Relaxed crystal structures

Ba4Zr(PO4)4 (R-3m), relaxed in r2SCAN:
{"group": "R-3m", "cell": {"a": 5.416, "c": 43.303}, "sites": [["Zr", "3a", 0, 0, 0], ["Ba", "6c", 0, 0, 0.0831], ["Ba", "6c", 0, 0, 0.1874], ["P", "6c", 0, 0, 0.2919], ["P", "6c", 0, 0, 0.4538], ["O", "6c", 0, 0, 0.2569], ["O", "6c", 0, 0, 0.4189], ["O", "18h", 0.357, 0.1785, 0.0288], ["O", "18h", 0.1785, 0.357, 0.1333]]}

Ba2Be2ZrO6 (R-3m), relaxed in r2SCAN:
{"group": "R-3m", "cell": {"a": 5.56, "c": 16.594}, "sites": [["Zr", "3a", 0, 0, 0], ["Ba", "6c", 0, 0, 0.2223], ["Be", "6c", 0, 0, 0.4139], ["O", "18h", 0.1733, 0.3466, 0.077]]}

Ba2Be2TiO6 (R-3m), relaxed in r2SCAN:
{"group": "R-3m", "cell": {"a": 5.434, "c": 16.128}, "sites": [["Ti", "3a", 0, 0, 0], ["Ba", "6c", 0, 0, 0.224], ["Be", "6c", 0, 0, 0.4097], ["O", "18h", 0.1695, 0.339, 0.0729]]}

Li2Ba3Zr(PO4)4 (P-3), relaxed in r2SCAN:
{"group": "P-3", "cell": {"a": 5.16, "c": 16.186}, "sites": [["Zr", "1a", 0, 0, 0], ["Ba", "1b", 0, 0, 0.5], ["Ba", "2c", 0, 0, 0.2445], ["P", "2d", "2/3", "1/3", 0.1116], ["O", "2d", "2/3", "1/3", 0.205], ["Li", "2d", "2/3", "1/3", 0.3898], ["P", "2d", "1/3", "2/3", 0.3938], ["O", "2d", "1/3", "2/3", 0.4886], ["O", "6g", 0.355, 0.0992, 0.0788], ["O", "6g", 0.3242, 0.3795, 0.3621]]}

Li2Ba3ZrSi2O8(SO4)2 (P-3), relaxed in r2SCAN:
{"group": "P-3", "cell": {"a": 5.156, "c": 16.432}, "sites": [["Zr", "1a", 0, 0, 0], ["Ba", "1b", 0, 0, 0.5], ["Ba", "2c", 0, 0, 0.2098], ["Si", "2d", "2/3", "1/3", 0.1116], ["O", "2d", "2/3", "1/3", 0.2124], ["Li", "2d", "2/3", "1/3", 0.3216], ["S", "2d", "1/3", "2/3", 0.3896], ["O", "2d", "1/3", "2/3", 0.48], ["O", "6g", 0.3385, 0.0755, 0.0824], ["O", "6g", 0.3166, 0.3859, 0.3606]]}

Na2Ba3Zr(PO4)4 (P-3), relaxed in r2SCAN:
{"group": "P-3", "cell": {"a": 5.386, "c": 15.81}, "sites": [["Zr", "1a", 0, 0, 0], ["Ba", "1b", 0, 0, 0.5], ["Ba", "2c", 0, 0, 0.2411], ["P", "2d", "2/3", "1/3", 0.1131], ["O", "2d", "2/3", "1/3", 0.2087], ["Na", "2d", "2/3", "1/3", 0.3671], ["P", "2d", "1/3", "2/3", 0.3928], ["O", "2d", "1/3", "2/3", 0.4894], ["O", "6g", 0.3557, 0.181, 0.0791], ["O", "6g", 0.2512, 0.3657, 0.3589]]}

LiBa2Zr(PO4)3 (P63), relaxed in r2SCAN:
{"group": "P6_3", "cell": {"a": 5.147, "c": 23.874}, "sites": [["Zr", "2a", 0, 0, 0.001], ["Ba", "2a", 0, 0, 0.1617], ["Ba", "2a", 0, 0, 0.3378], ["P", "2b", "2/3", "1/3", 0.0786], ["O", "2b", "2/3", "1/3", 0.1425], ["Li", "2b", "2/3", "1/3", 0.2314], ["P", "2b", "1/3", "2/3", 0.2637], ["O", "2b", "1/3", "2/3", 0.3275], ["O", "2b", "2/3", "1/3", 0.3631], ["P", "2b", "2/3", "1/3", 0.4259], ["O", "6c", 0.3532, 0.0994, 0.0573], ["O", "6c", 0.323, 0.3781, 0.2416], ["O", "6c", 0.3555, 0.102, 0.4496]]}

Li2Ba3Zr(PO4)4 (P-3), relaxed in PBEsol:
{"group": "P-3", "cell": {"a": 5.16, "c": 16.019}, "sites": [["Zr", "1a", 0, 0, 0], ["Ba", "1b", 0, 0, 0.5], ["Ba", "2c", 0, 0, 0.2445], ["P", "2d", "2/3", "1/3", 0.113], ["O", "2d", "2/3", "1/3", 0.2079], ["Li", "2d", "2/3", "1/3", 0.3876], ["P", "2d", "1/3", "2/3", 0.3941], ["O", "2d", "1/3", "2/3", 0.4902], ["O", "6g", 0.3529, 0.1, 0.0796], ["O", "6g", 0.3176, 0.3749, 0.3618]]}

Li2Ba3Zr(PO4)4 (P-1), relaxed in r2SCAN:
{"group": "P-1", "cell": {"a": 5.142, "b": 5.155, "c": 16.249, "alpha": 91.31, "beta": 89.39, "gamma": 118.48}, "sites": [["Zr", "1a", 0, 0, 0], ["Ba", "1b", 0, 0, 0.5], ["Ba", "2i", -0.0025, 0.9821, 0.2461], ["P", "2i", 0.6538, 0.3524, 0.1077], ["O", "2i", 0.7256, 0.326, 0.1961], ["O", "2i", 0.7919, 0.2246, 0.0457], ["O", "2i", 0.7661, 0.6815, 0.0877], ["O", "2i", 0.3142, 0.1922, 0.0945], ["Li", "2i", 0.665, 0.3254, 0.3913], ["P", "2i", 0.3293, 0.6589, 0.3941], ["O", "2i", 0.3346, 0.6688, 0.4885], ["O", "2i", 0.3256, 0.372, 0.3623], ["O", "2i", 0.6066, 0.9312, 0.3613], ["O", "2i", 0.0468, 0.6632, 0.3643]]}

Li2Ba3Zr(PO4)4 (P3), relaxed in r2SCAN:
{"group": "P3", "cell": {"a": 5.139, "c": 16.321}, "sites": [["Zr", "1a", 0, 0, -0.0001], ["Ba", "1a", 0, 0, 0.2346], ["Ba", "1a", 0, 0, 0.4988], ["Ba", "1a", 0, 0, 0.7565], ["P", "1c", "2/3", "1/3", 0.1146], ["O", "1c", "2/3", "1/3", 0.2085], ["Li", "1c", "2/3", "1/3", 0.33], ["P", "1b", "1/3", "2/3", 0.3841], ["O", "1b", "1/3", "2/3", 0.4781], ["Li", "1b", "1/3", "2/3", 0.6007], ["P", "1c", "2/3", "1/3", 0.6512], ["O", "1c", "2/3", "1/3", 0.7448], ["O", "1b", "1/3", "2/3", 0.8001], ["P", "1b", "1/3", "2/3", 0.8916], ["O", "3d", 0.352, 0.0984, 0.0845], ["O", "3d", 0.3308, 0.3813, 0.353], ["O", "3d", 0.6811, 0.6246, 0.6193], ["O", "3d", 0.6428, 0.9019, 0.927]]}
